Relaxed surfaces of P3Li18Zn5Be (P31m)

Miller indices refer to the conventional cell with roughly a = 7.3 Å, c = 7.9 Å. A slab's termination, or an adsorbate's site, needn't be the most stable one. Unless it was free, the lattice is the bulk crystal's, which may come from another functional.

A (0001) slab (1 Be, 18 Li, 3 P and 5 Zn atoms), relaxed in RPBE with the first 12 atoms held:
27
Lattice="7.4729 0 0 -3.7364 6.4717 0 0 0 22.1214" pbc="T T F"
Be 0 0 9.747
Zn 3.736 2.157 9.729
Zn 0 4.314 9.729
Li 2.446 0 10.862
Li -1.223 2.118 10.862
Li 2.513 4.353 10.862
Li 4.968 0 11.946
Li 1.252 2.169 11.946
Li -2.484 4.303 11.946
Li 0 0 12.63
Li 3.736 2.157 12.588
Li 0 4.314 12.588
Li 3.736 2.157 7.159
Li 0 0 7.325
Li -1.142 2.471 8.192
Li 2.168 4.247 8.192
Li -1.025 6.225 8.192
Zn 5.177 0.09 9.206
Zn 1.226 1.943 9.206
Zn 4.807 4.439 9.206
P -1.188 2.268 13.434
P 2.366 4.309 13.434
P -1.179 6.366 13.434
Li 5.114 0.259 14.389
Li 1.404 1.914 14.389
Li 4.692 4.299 14.389
Li 0 4.314 14.776

A (0001) slab (1 Be, 18 Li, 3 P and 5 Zn atoms), relaxed in RPBE with the first 14 atoms held:
27
Lattice="7.4729 0 0 -3.7364 6.4717 0 0 0 22.1214" pbc="T T F"
Li 3.736 2.157 5.909
Li 0 0 6.075
Li -1.142 2.471 6.942
Li 2.168 4.247 6.942
Li -1.025 6.225 6.942
Zn 5.177 0.09 7.956
Zn 1.226 1.943 7.956
Zn 4.807 4.439 7.956
Be 0 0 8.497
Zn 3.736 2.157 8.479
Zn 0 4.314 8.479
Li 2.446 0 9.612
Li -1.223 2.118 9.612
Li 2.513 4.353 9.612
Li 4.865 0.134 10.711
Li 1.42 2.192 10.711
Li 4.924 4.146 10.711
Li 0 4.314 11.125
Li 0 0 11.485
Li 3.736 2.157 12.148
P -1.194 2.262 12.24
P 2.375 4.306 12.24
P -1.18 6.375 12.24
Li 5.292 0.113 13.201
Li 1.188 1.833 13.201
Li 4.729 4.527 13.201
Li 0 4.314 13.386

A (0001) slab with N added as an adsorbate (1 Be, 18 Li, 1 N, 3 P and 5 Zn atoms), relaxed in RPBE with the first 16 atoms held:
28
Lattice="7.4729 0 0 -3.7364 6.4717 0 0 0 22.1214" pbc="T T F"
Li 0 4.314 6.096
Li 5.114 0.259 6.483
Li 1.404 1.914 6.483
Li 4.692 4.299 6.483
P -1.188 2.268 7.438
P 2.366 4.309 7.438
P -1.179 6.366 7.438
Li 0 0 8.242
Li 3.736 2.157 8.283
Li 0 4.314 8.283
Li 4.968 0 8.925
Li 1.252 2.169 8.925
Li -2.484 4.303 8.925
Li 2.446 0 10.009
Li -1.223 2.118 10.009
Li 2.513 4.353 10.009
Be 0.007 0.007 11.056
Zn -0.013 4.41 11.219
Zn 3.756 2.15 11.408
Zn 1.152 2 11.486
Zn -2.616 4.544 11.674
Zn 1.559 6.421 11.73
Li -1.241 2.419 12.565
Li -0.923 6.47 12.733
Li 2.158 3.893 13.039
N 2.279 1.889 13.164
Li 0.705 0.81 13.678
Li 3.901 2.016 14.046

A (0001) slab with N added as an adsorbate (1 Be, 18 Li, 1 N, 3 P and 5 Zn atoms), relaxed in RPBE with the first 16 atoms held:
28
Lattice="7.4729 0 0 -3.7364 6.4717 0 0 0 22.1214" pbc="T T F"
Li 0 4.314 6.096
Li 5.114 0.259 6.483
Li 1.404 1.914 6.483
Li 4.692 4.299 6.483
P -1.188 2.268 7.438
P 2.366 4.309 7.438
P -1.179 6.366 7.438
Li 0 0 8.242
Li 3.736 2.157 8.283
Li 0 4.314 8.283
Li 4.968 0 8.925
Li 1.252 2.169 8.925
Li -2.484 4.303 8.925
Li 2.446 0 10.009
Li -1.223 2.118 10.009
Li 2.513 4.353 10.009
Be 7.355 0.053 11.036
Zn 3.689 2.074 11.154
Zn 0.152 4.265 11.179
Zn -2.577 4.524 11.506
Zn 1.157 1.915 11.738
Zn 5.132 0.013 11.756
Li 2.584 4.221 12.75
Li -1.374 2.465 12.764
N 4.763 4.074 13.463
Li -3.288 6.005 13.526
Li -0.895 4.874 13.616
Li 3.894 2.425 13.937

A (0001) slab (1 Be, 18 Li, 3 P and 5 Zn atoms), relaxed in RPBE with the first 16 atoms held:
27
Lattice="7.4729 0 0 -3.7364 6.4717 0 0 0 22.1214" pbc="T T F"
Li 0 4.314 6.096
Li 5.114 0.259 6.483
Li 1.404 1.914 6.483
Li 4.692 4.299 6.483
P -1.188 2.268 7.438
P 2.366 4.309 7.438
P -1.179 6.366 7.438
Li 0 0 8.242
Li 3.736 2.157 8.283
Li 0 4.314 8.283
Li 4.968 0 8.925
Li 1.252 2.169 8.925
Li -2.484 4.303 8.925
Li 2.446 0 10.009
Li -1.223 2.118 10.009
Li 2.513 4.353 10.009
Be 0.003 -0.001 11.115
Zn 3.737 2.156 11.11
Zn -0.001 4.313 11.199
Zn 5.176 0.102 11.661
Zn 1.238 1.941 11.667
Zn 4.797 4.429 11.664
Li 2.195 4.263 12.648
Li -1.051 6.245 12.645
Li -1.148 2.441 12.651
Li -0.001 0.003 13.525
Li 3.728 2.163 13.666
